Relaxed crystal structures

CuGaSnS4 (I-4), relaxed in HSE06:
{"group": "I-4", "cell": {"a": 5.409, "c": 10.612}, "sites": [["Cu", "2a", 0, 0, 0], ["Ga", "2b", 0, 0, 0.5], ["Sn", "2c", 0, 0.5, 0.25], ["S", "8g", 0.2656, 0.2425, 0.1234]]}

CuGaSnS4 (I-4), relaxed in HSE06:
{"group": "I-4", "cell": {"a": 5.265, "c": 11.107}, "sites": [["Ga", "2a", 0, 0, 0], ["Sn", "2b", 0, 0, 0.5], ["Cu", "2c", 0, 0.5, 0.25], ["S", "8g", 0.2472, 0.2332, 0.1301]]}

CuGaSiSe4 (I-4), relaxed in HSE06:
{"group": "I-4", "cell": {"a": 5.301, "c": 11.449}, "sites": [["Ga", "2a", 0, 0, 0], ["Si", "2b", 0, 0, 0.5], ["Cu", "2c", 0, 0.5, 0.25], ["Se", "8g", 0.2764, 0.2486, 0.1263]]}

CuGaSiTe4 (I-4), relaxed in HSE06:
{"group": "I-4", "cell": {"a": 6.103, "c": 11.215}, "sites": [["Cu", "2a", 0, 0, 0], ["Ga", "2b", 0, 0, 0.5], ["Si", "2c", 0, 0.5, 0.25], ["Te", "8g", 0.248, 0.2476, 0.1336]]}

CuGaSnSeS3 (P1), relaxed in HSE06:
{"group": "P1", "cell": {"a": 5.55, "b": 5.511, "c": 6.591, "alpha": 64.44, "beta": 65.46, "gamma": 89.12}, "sites": [["Cu", "1a", 0, 0, 0], ["Sn", "1a", 0.5056, 0.5045, 0.0093], ["Ga", "1a", 0.7465, 0.2548, 0.5143], ["Se", "1a", 0.1181, 0.093, 0.2866], ["S", "1a", 0.6328, 0.6297, 0.2662], ["S", "1a", 0.3828, 0.8964, 0.7459], ["S", "1a", 0.8848, 0.38, 0.7449]]}

CuGaSnSeS3 (P1), relaxed in HSEsol:
{"group": "P1", "cell": {"a": 5.453, "b": 5.417, "c": 6.509, "alpha": 64.62, "beta": 65.56, "gamma": 89.14}, "sites": [["Cu", "1a", 0, 0, 0], ["Sn", "1a", 0.5055, 0.5048, 0.0094], ["Ga", "1a", 0.7468, 0.2551, 0.5141], ["Se", "1a", 0.1192, 0.0861, 0.2889], ["S", "1a", 0.6294, 0.6347, 0.2691], ["S", "1a", 0.3785, 0.8958, 0.743], ["S", "1a", 0.8921, 0.3832, 0.7426]]}

CuGaSnSeS3 (C2/m), relaxed in HSE06:
{"group": "C2/m", "cell": {"a": 12.727, "b": 7.398, "c": 7.289, "beta": 124.7}, "sites": [["Cu", "4i", 0.3981, 0, 0.6728], ["Ga", "2a", 0, 0, 0], ["Ga", "2c", 0, 0, 0.5], ["Sn", "4e", 0.25, 0.25, 0], ["Se", "4i", 0.2473, 0, 0.2571], ["S", "4i", 0.2419, 0, 0.7489], ["S", "8j", 0.0067, 0.2275, 0.7584]]}

CuGaSnSeS3 (Pc), relaxed in HSE06:
{"group": "Pn", "cell": {"a": 7.868, "b": 6.658, "c": 6.289, "beta": 89.66}, "sites": [["Cu", "2a", 0, 0.1566, 0], ["Sn", "2a", 0.5084, 0.1692, -0.0077], ["Ga", "2a", 0.2578, 0.6838, -0.0081], ["S", "2a", 0.0041, 0.1742, 0.3674], ["S", "2a", 0.5107, 0.1735, 0.3778], ["S", "2a", 0.2652, 0.6785, 0.3572], ["Se", "2a", 0.7481, 0.654, 0.3491]]}
